Relaxed structures: Pmn21 Ag3AsS4(010) on R-3m Sb2Te3(0001)

2 cells of Ag3AsS4(010) on 6 of Sb2Te3(0001), with [100] along [10-10]; the film is strained by −2.1% and −4.0% in the plane and +3.5% along its normal. The learned potential PET-MAD placed the film on the substrate, for up to three pairs of terminations. DFT then relaxed up to 6 Å on each side of the interface, with the rest of the substrate held and the rest of the film rigid, and the same atoms of each slab alone.

The strained slab of Pmn21 Ag3AsS4(010) alone (48 Ag, 16 As and 64 S atoms), relaxed in r2SCAN+rVV10:
128
Lattice="0 7.4168 0 -12.8462 0 0 0 0 40.32" pbc="T T F"
S -9.161 0.519 6.661
S -2.738 0.519 6.661
S -9.157 4.415 6.661
S -2.735 4.415 6.661
Ag -6.96 0.869 7.66
Ag -0.537 0.868 7.66
Ag -6.959 4.062 7.664
Ag -0.536 4.062 7.664
As -9.751 6.175 7.806
As -3.328 6.175 7.806
S -11.941 6.174 7.9
S -5.518 6.174 7.9
Ag -9.368 2.468 8.264
Ag -2.945 2.467 8.264
S -11.927 2.463 8.865
S -5.503 2.463 8.865
S -8.765 6.175 9.799
S -2.342 6.175 9.799
Ag -12.536 6.169 10.352
Ag -6.113 6.169 10.352
S -8.731 2.465 10.715
S -2.308 2.465 10.715
As -6.547 2.461 10.797
As -0.124 2.462 10.797
Ag -9.851 0.25 11.514
Ag -3.428 0.25 11.514
Ag -9.85 4.683 11.512
Ag -3.427 4.683 11.512
S -12.312 0.726 11.922
S -5.888 0.726 11.922
S -12.31 4.196 11.921
S -5.887 4.196 11.921
S -9.101 0.487 14.002
S -2.677 0.487 14.002
S -9.103 4.435 14.002
S -2.68 4.435 14.002
Ag -6.658 0.907 14.376
Ag -0.235 0.907 14.376
Ag -6.655 4.024 14.377
Ag -0.232 4.024 14.377
S -11.935 6.173 15.232
As -9.753 6.171 15.172
S -5.512 6.173 15.232
As -3.33 6.171 15.172
Ag -9.385 2.462 15.5
Ag -2.962 2.462 15.5
S -11.966 2.467 16.002
S -5.543 2.467 16.002
S -8.759 6.171 17.132
S -2.336 6.171 17.132
Ag -12.61 6.173 17.629
Ag -6.187 6.173 17.629
S -8.718 2.463 17.899
S -2.295 2.463 17.899
As -6.537 2.461 17.96
As -0.114 2.461 17.96
Ag -9.867 0.319 18.753
Ag -3.444 0.319 18.753
Ag -9.869 4.61 18.757
Ag -3.445 4.61 18.757
S -12.312 0.726 19.129
S -5.888 0.726 19.129
S -12.31 4.196 19.129
S -5.887 4.196 19.129
S -9.101 0.487 21.21
S -2.677 0.487 21.21
S -9.103 4.435 21.21
S -2.68 4.435 21.21
Ag -6.658 0.907 21.583
Ag -0.235 0.907 21.583
Ag -6.655 4.024 21.584
Ag -0.232 4.024 21.584
S -11.935 6.173 22.44
As -9.753 6.171 22.38
S -5.512 6.173 22.44
As -3.33 6.171 22.38
Ag -9.385 2.462 22.708
Ag -2.962 2.462 22.708
S -11.966 2.467 23.209
S -5.543 2.467 23.209
S -8.759 6.171 24.339
S -2.336 6.171 24.339
Ag -12.61 6.173 24.837
Ag -6.187 6.173 24.837
S -8.718 2.463 25.106
S -2.295 2.463 25.106
As -6.537 2.461 25.167
As -0.114 2.461 25.167
Ag -9.867 0.319 25.96
Ag -3.444 0.319 25.96
Ag -9.869 4.61 25.964
Ag -3.445 4.61 25.964
S -12.312 0.726 26.337
S -5.888 0.726 26.337
S -12.31 4.196 26.336
S -5.887 4.196 26.336
S -9.101 0.487 28.417
S -2.677 0.487 28.417
S -9.103 4.435 28.417
S -2.68 4.435 28.417
Ag -6.658 0.907 28.791
Ag -0.235 0.907 28.791
Ag -6.655 4.024 28.791
Ag -0.232 4.024 28.791
As -9.762 6.17 29.544
As -3.338 6.17 29.544
S -11.939 6.173 29.641
S -5.516 6.173 29.641
Ag -9.401 2.459 30.007
Ag -2.978 2.459 30.007
S -12.026 2.469 30.491
S -5.603 2.469 30.491
S -8.722 6.174 31.48
S -2.299 6.174 31.48
Ag -12.604 6.178 32.078
Ag -6.181 6.178 32.078
S -8.743 2.464 32.448
S -2.32 2.464 32.448
As -6.557 2.464 32.5
As -0.134 2.464 32.5
Ag -10.177 0.354 32.655
Ag -3.754 0.354 32.655
Ag -10.178 4.577 32.661
Ag -3.755 4.577 32.661
S -12.358 0.726 33.667
S -5.935 0.726 33.667
S -12.364 4.203 33.664
S -5.941 4.203 33.664
